Relaxed structures: Fm-3m LaN(100) on Fm-3m SrS(100)

5 cells of LaN(100) on 4 of SrS(100), with [031] along [011]; the film is strained by +1.9% and +1.9% in the plane and −0.9% along its normal. The learned potential PET-MAD placed the film on the substrate, for up to three pairs of terminations. DFT then relaxed up to 6 Å on each side of the interface, with the rest of the substrate held and the rest of the film rigid, and the same atoms of each slab alone.

The interface (45 La, 45 N, 24 S and 24 Sr atoms), relaxed in r2SCAN+rVV10:
138
Lattice="8.5205 0 0 0 8.5205 0 0 0 51.84" pbc="T T F"
S 0.004 0.003 6.585
S 4.264 0.003 6.585
Sr 2.134 2.133 6.63
Sr 6.394 2.133 6.63
S 0.004 4.264 6.585
S 4.264 4.264 6.585
Sr 2.134 6.393 6.63
Sr 6.394 6.393 6.63
Sr 0.005 0.004 9.572
Sr 4.265 0.004 9.572
S 2.133 2.134 9.588
S 6.393 2.134 9.588
Sr 0.005 4.264 9.572
Sr 4.265 4.264 9.572
S 2.133 6.395 9.588
S 6.393 6.395 9.588
S 0 0 12.594
S 4.26 0 12.594
Sr 2.13 2.13 12.594
Sr 6.39 2.13 12.594
S 0 4.26 12.594
S 4.26 4.26 12.594
Sr 2.13 6.39 12.594
Sr 6.39 6.39 12.594
Sr 0 0 15.607
Sr 4.26 0 15.607
S 2.13 2.13 15.607
S 6.39 2.13 15.607
Sr 0 4.26 15.607
Sr 4.26 4.26 15.607
S 2.13 6.39 15.607
S 6.39 6.39 15.607
S 4.26 0.008 18.61
Sr 2.13 2.13 18.57
Sr 6.389 2.13 18.63
S 4.25 4.261 18.61
S 8.519 4.251 18.61
Sr 2.129 6.39 18.63
Sr 6.389 6.389 18.624
S 0.008 8.52 18.61
S 2.129 2.13 21.521
Sr 4.317 0.116 21.592
Sr 8.461 4.143 21.593
Sr 4.141 4.319 21.594
S 6.388 6.388 21.599
Sr 0.115 8.463 21.592
S 6.389 2.129 21.675
S 2.127 6.39 21.675
La 2.119 2.126 24.58
La 7.078 0.353 24.708
N 4.502 0.9 24.733
N 8.285 3.367 24.73
La 5.69 3.892 24.707
N 3.371 4.507 24.73
La 0.352 5.7 24.706
La 3.893 7.087 24.709
N 0.904 8.29 24.734
N 6.4 6.404 24.972
N 7.162 0.488 27.149
N 5.617 3.787 27.143
N 0.48 5.625 27.147
N 3.78 7.169 27.145
La 4.646 1.278 27.172
N 2.13 2.137 27.186
La 8.121 2.97 27.17
La 2.967 4.648 27.168
La 1.275 8.124 27.173
La 6.38 6.381 27.301
La 7.237 0.425 29.829
N 4.681 1.277 29.829
La 2.125 2.129 29.829
N 8.089 2.981 29.829
La 5.533 3.833 29.829
N 2.977 4.685 29.829
La 0.421 5.537 29.829
N 6.385 6.389 29.829
La 3.829 7.241 29.829
N 1.273 8.093 29.829
N 7.237 0.425 32.45
La 4.681 1.277 32.45
N 2.125 2.129 32.45
La 8.089 2.981 32.45
N 5.533 3.833 32.45
La 2.977 4.685 32.45
N 0.421 5.537 32.45
La 6.385 6.389 32.45
N 3.829 7.241 32.45
La 1.273 8.093 32.45
La 7.237 0.425 35.072
N 4.681 1.277 35.072
La 2.125 2.129 35.072
N 8.089 2.981 35.072
La 5.533 3.833 35.072
N 2.977 4.685 35.072
La 0.421 5.537 35.072
N 6.385 6.389 35.072
La 3.829 7.241 35.072
N 1.273 8.093 35.072
N 7.237 0.425 37.694
La 4.681 1.277 37.694
N 2.125 2.129 37.694
La 8.089 2.981 37.694
N 5.533 3.833 37.694
La 2.977 4.685 37.694
N 0.421 5.537 37.694
La 6.385 6.389 37.694
N 3.829 7.241 37.694
La 1.273 8.093 37.694
La 7.237 0.425 40.315
N 4.681 1.277 40.315
La 2.125 2.129 40.315
N 8.089 2.981 40.315
La 5.533 3.833 40.315
N 2.977 4.685 40.315
La 0.421 5.537 40.315
N 6.385 6.389 40.315
La 3.829 7.241 40.315
N 1.273 8.093 40.315
La 4.685 1.276 42.884
La 8.093 2.98 42.884
La 2.981 4.684 42.884
La 6.389 6.388 42.884
La 1.276 8.092 42.884
N 7.234 0.426 42.965
N 2.122 2.131 42.965
N 5.53 3.835 42.965
N 0.418 5.539 42.965
N 3.826 7.243 42.965
N 4.687 1.266 45.289
N 8.095 2.97 45.289
N 2.983 4.674 45.289
N 6.391 6.378 45.289
N 1.279 8.082 45.289
La 7.238 0.423 45.372
La 2.126 2.127 45.372
La 5.534 3.831 45.372
La 0.422 5.535 45.372
La 3.83 7.239 45.372

The strained slab of Fm-3m LaN(100) alone (45 La and 45 N atoms), relaxed in r2SCAN+rVV10:
90
Lattice="8.5205 0 0 0 8.5205 0 0 0 34.56" pbc="T T F"
La 7.157 0.392 6.883
La 2.045 2.096 6.883
La 5.452 3.8 6.883
La 0.34 5.505 6.883
La 3.749 7.209 6.883
N 4.908 1.388 7.024
N 8.318 3.094 7.024
N 3.206 4.797 7.024
N 6.613 6.501 7.024
N 1.501 8.205 7.024
N 7.231 0.428 9.333
N 2.119 2.132 9.334
N 5.526 3.837 9.334
N 0.414 5.541 9.334
N 3.822 7.245 9.334
La 4.646 1.264 9.405
La 8.054 2.968 9.405
La 2.942 4.672 9.405
La 6.35 6.376 9.405
La 1.238 8.08 9.405
La 7.235 0.429 12.038
N 4.679 1.281 12.038
La 2.123 2.133 12.038
N 8.087 2.985 12.038
La 5.531 3.837 12.038
N 2.975 4.689 12.038
La 0.419 5.541 12.038
N 6.383 6.393 12.038
La 3.827 7.245 12.038
N 1.271 8.098 12.038
N 7.235 0.429 14.659
La 4.679 1.281 14.659
N 2.123 2.133 14.659
La 8.087 2.985 14.659
N 5.531 3.837 14.659
La 2.975 4.689 14.659
N 0.419 5.541 14.659
La 6.383 6.393 14.659
N 3.827 7.245 14.659
La 1.271 8.098 14.659
La 7.235 0.429 17.281
N 4.679 1.281 17.281
La 2.123 2.133 17.281
N 8.087 2.985 17.281
La 5.531 3.837 17.281
N 2.975 4.689 17.281
La 0.419 5.541 17.281
N 6.383 6.393 17.281
La 3.827 7.245 17.281
N 1.271 8.098 17.281
N 7.235 0.429 19.903
La 4.679 1.281 19.903
N 2.123 2.133 19.903
La 8.087 2.985 19.903
N 5.531 3.837 19.903
La 2.975 4.689 19.903
N 0.419 5.541 19.903
La 6.383 6.393 19.903
N 3.827 7.245 19.903
La 1.271 8.098 19.903
La 7.235 0.429 22.524
N 4.679 1.281 22.524
La 2.123 2.133 22.524
N 8.087 2.985 22.524
La 5.531 3.837 22.524
N 2.975 4.689 22.524
La 0.419 5.541 22.524
N 6.383 6.393 22.524
La 3.827 7.245 22.524
N 1.271 8.098 22.524
La 4.683 1.28 25.093
La 8.091 2.984 25.093
La 2.978 4.688 25.093
La 6.387 6.392 25.093
La 1.274 8.096 25.093
N 7.232 0.43 25.174
N 2.12 2.135 25.174
N 5.528 3.839 25.174
N 0.416 5.543 25.174
N 3.824 7.247 25.174
N 4.685 1.27 27.498
N 8.093 2.974 27.498
N 2.981 4.678 27.498
N 6.389 6.382 27.498
N 1.277 8.086 27.498
La 7.236 0.427 27.581
La 2.124 2.131 27.581
La 5.532 3.835 27.581
La 0.42 5.539 27.581
La 3.828 7.244 27.581
